Relaxed surfaces of RbSc2F7 (Cmmm)

Miller indices refer to the conventional cell with roughly a = 6.6 Å, b = 11.0 Å, c = 4.1 Å. A slab's termination, or an adsorbate's site, needn't be the most stable one. Unless it was free, the lattice is the bulk crystal's, which may come from another functional.

A (110) slab (42 F, 6 Rb and 12 Sc atoms), relaxed in r2SCAN:
60
Lattice="7.4975 0 0 3.0747 6.8381 0 0 0 32.6309" pbc="T T F"
F 9.171 3.84 8.037
F 7.263 6.79 8.037
Rb 10.007 6.473 8.253
F 2.481 1.604 9.748
F 7.174 2.085 9.77
Sc 8.827 3.284 9.814
F 4.844 5.688 9.77
Sc 6.615 6.704 9.814
F 7.672 4.962 10.116
F 5.15 0.801 10.645
F 2.842 4.368 10.645
Sc 6.515 1.794 11.812
F 8.329 2.82 11.778
F 5.49 3.551 11.788
Sc 4.308 5.207 11.812
F 5.988 6.44 11.778
F 0.123 0.079 11.933
F 5.223 1.019 13.251
F 3.071 4.346 13.251
Rb 7.813 5.053 13.429
Rb 2.386 1.543 13.731
F 7.118 2.285 13.801
F 5.003 5.555 13.801
Sc 5.937 1.422 15.242
F 4.749 3.072 15.242
Sc 3.731 4.832 15.242
F 10.067 6.511 15.163
F 4.203 0.211 15.4
F 1.916 3.746 15.4
F 7.498 2.27 16.315
F 5.145 5.908 16.315
F 5.366 1.128 17.23
F 3.229 4.431 17.23
Sc 8.912 3.345 17.389
F 7.894 5.106 17.389
Sc 6.706 6.756 17.389
F 2.576 1.666 17.468
F 7.64 2.623 18.83
F 5.525 5.892 18.83
Rb 10.257 6.634 18.9
Rb 4.83 3.124 19.202
F 4.346 0.321 19.38
F 2.075 3.832 19.38
F 1.949 1.26 20.698
Sc 8.336 2.971 20.819
F 7.153 4.627 20.842
Sc 6.128 6.384 20.819
F 6.656 1.738 20.853
F 4.315 5.357 20.853
F 4.419 0.539 21.986
F 2.303 3.809 21.986
F 4.971 3.215 22.515
Sc 6.028 1.474 22.817
Sc 3.816 4.893 22.817
F 7.8 2.49 22.861
F 5.47 6.093 22.861
F 10.163 6.573 22.882
Rb 2.636 1.705 24.378
F 5.38 1.388 24.594
F 3.472 4.338 24.594

A (110) slab (21 F, 3 Rb and 6 Sc atoms), relaxed in r2SCAN with the first 13 atoms held:
30
Lattice="4.0719 0 0 0 6.2955 0 0 0 32.3934" pbc="T T F"
F 2.036 4.917 13.289
Rb 0 2.921 13.527
F 2.036 0.924 13.765
F 0 5.688 15.202
Sc 2.036 5.76 15.245
F 2.036 3.636 15.406
F 2.036 1.233 16.315
F 2.036 5.125 17.225
Sc 2.036 3.002 17.386
F 0 3.074 17.429
F 2.036 1.542 18.866
Rb 0 5.841 19.104
F 2.036 3.845 19.341
F 2.036 4.113 7.84
Rb 0 5.909 8.256
F 2.036 1.335 8.649
Sc 2.036 3.091 9.497
F 0 3.19 9.62
F 2.036 4.983 10.439
F 2.036 2.054 11.299
F 0 0.166 11.708
Sc 2.036 0.088 11.945
F 0 2.279 20.684
F 2.036 0.231 20.867
Sc 2.036 2.308 20.964
F 2.036 4.044 21.95
F 0 5.862 22.68
F 2.036 1.608 22.848
Sc 2.036 5.854 22.916
F 2.036 5.422 24.731

A (100) slab (28 F, 4 Rb and 8 Sc atoms), relaxed in r2SCAN:
40
Lattice="4.0719 0 0 0 10.7722 0 0 0 28.1516" pbc="T T F"
F 2.036 2.122 7.814
F 2.036 8.651 7.814
Rb 0 0 8.641
F 2.036 5.386 8.795
F 0 3.428 9.315
Sc 2.036 3.371 9.257
F 0 7.344 9.315
Sc 2.036 7.401 9.257
F 2.036 1.601 10.386
F 2.036 9.171 10.386
F 2.036 3.85 11.253
F 2.036 6.922 11.253
F 2.036 0 12.426
Sc 2.036 2.063 12.432
F 0 2.168 12.447
F 0 8.605 12.447
Sc 2.036 8.709 12.432
Rb 0 5.386 12.549
F 2.036 3.801 13.707
F 2.036 6.971 13.707
F 2.036 1.585 14.444
F 2.036 9.187 14.444
Rb 0 0 15.603
F 0 3.218 15.705
Sc 2.036 3.323 15.72
F 2.036 5.386 15.725
Sc 2.036 7.449 15.72
F 0 7.554 15.705
F 2.036 1.536 16.899
F 2.036 9.236 16.899
F 2.036 3.785 17.766
F 2.036 6.987 17.766
F 0 1.958 18.836
F 0 8.815 18.836
Sc 2.036 2.015 18.895
Sc 2.036 8.757 18.895
F 2.036 0 19.356
Rb 0 5.386 19.51
F 2.036 3.264 20.338
F 2.036 7.508 20.338

A (130) slab (56 F, 8 Rb and 16 Sc atoms), relaxed in r2SCAN with the first 30 atoms held:
80
Lattice="8.1438 0 0 0 11.1632 0 0 0 28.4805" pbc="T T F"
F 0 1.561 12.356
Sc 2.036 1.601 12.429
F 4.072 1.561 12.356
Sc 6.108 1.601 12.429
Rb 0 5.454 12.668
Rb 4.072 5.454 12.668
Sc 2.036 9.306 12.906
Sc 6.108 9.306 12.906
F 0 9.346 12.979
F 4.072 9.346 12.979
F 2.036 7.302 13.459
F 6.108 7.302 13.459
F 2.036 0.062 13.828
F 6.108 0.062 13.828
F 2.036 2.599 14.24
F 6.108 2.599 14.24
F 2.036 5.135 14.653
F 6.108 5.135 14.653
F 2.036 9.059 15.021
F 6.108 9.059 15.021
F 0 7.014 15.501
F 4.072 7.014 15.501
Sc 2.036 7.055 15.575
Sc 6.108 7.055 15.575
Rb 0 10.907 15.813
Rb 4.072 10.907 15.813
F 0 3.637 16.124
Sc 2.036 3.596 16.051
F 4.072 3.637 16.124
Sc 6.108 3.596 16.051
F 6.108 2.879 8.047
F 6.108 5.544 8.337
F 2.036 5.423 8.423
F 2.036 8.964 8.415
F 6.108 8.96 8.462
Sc 6.108 7.235 9.38
F 0.018 7.274 9.425
Sc 2.036 7.289 9.366
F 4.054 7.274 9.425
Rb 4.135 10.809 9.415
Rb 8.081 10.809 9.415
Sc 6.108 3.821 9.666
F 0.031 3.941 9.869
F 4.041 3.941 9.869
Sc 2.036 3.988 9.896
F 2.036 1.966 10.065
F 6.108 1.783 10.328
F 6.108 5.731 10.753
F 2.036 5.804 10.835
F 6.108 8.341 11.117
F 2.036 8.404 11.081
F 6.108 10.813 11.499
F 2.036 10.909 11.464
F 2.036 3.582 11.905
F 6.108 3.561 11.88
F 2.036 1.637 16.601
F 6.108 1.615 16.575
F 2.036 5.548 16.982
F 6.108 5.451 17.017
F 2.036 8.02 17.363
F 6.108 7.957 17.4
F 6.108 10.556 17.645
F 2.036 10.63 17.728
F 2.036 3.415 18.152
F 6.108 3.232 18.415
Sc 6.108 1.209 18.585
F 4.102 1.257 18.612
F 8.113 1.257 18.612
Sc 2.036 1.376 18.814
Rb 0.063 5.551 19.066
Rb 4.009 5.551 19.066
Sc 2.036 9.125 19.1
F 4.09 9.087 19.055
Sc 6.108 9.072 19.115
F 8.126 9.087 19.055
F 2.036 7.401 20.019
F 6.108 7.397 20.066
F 2.036 10.816 20.144
F 6.108 10.938 20.057
F 2.036 2.319 20.433
